Relaxed crystal structures

Ag2MgSiS4 (Pc), relaxed in r2SCAN+rVV10:
{"group": "Pc", "cell": {"a": 6.502, "b": 6.693, "c": 10.172, "beta": 129.31}, "sites": [["Ag", "2a", 0, 0.1507, 0], ["Ag", "2a", 0.2297, 0.3176, 0.7474], ["Mg", "2a", 0.7373, 0.3166, 0.2399], ["Si", "2a", 0.495, 0.1819, 0.4936], ["S", "2a", 0.1621, 0.1911, 0.4876], ["S", "2a", 0.3935, 0.3235, 0.2717], ["S", "2a", 0.6086, 0.1182, -0.0018], ["S", "2a", 0.8181, 0.3319, 0.7183]]}

AgInSiS4 (I-4), relaxed in r2SCAN+rVV10:
{"group": "I-4", "cell": {"a": 5.847, "c": 9.674}, "sites": [["Ag", "2a", 0, 0, 0], ["In", "2b", 0, 0, 0.5], ["Si", "2c", 0, 0.5, 0.25], ["S", "8g", 0.2221, 0.27, 0.3557]]}

SrAu2SiSe4 (C2221), relaxed in r2SCAN+rVV10:
{"group": "C222_1", "cell": {"a": 6.751, "b": 10.779, "c": 11.082}, "sites": [["Sr", "4b", 0, 0.269, 0.25], ["Au", "8c", 0.4761, 0.0884, 0.0986], ["Si", "4a", 0.9768, 0, 0], ["Se", "8c", 0.1756, 0.1734, 1.0023], ["Se", "8c", 0.7864, -0.0001, 0.1733]]}
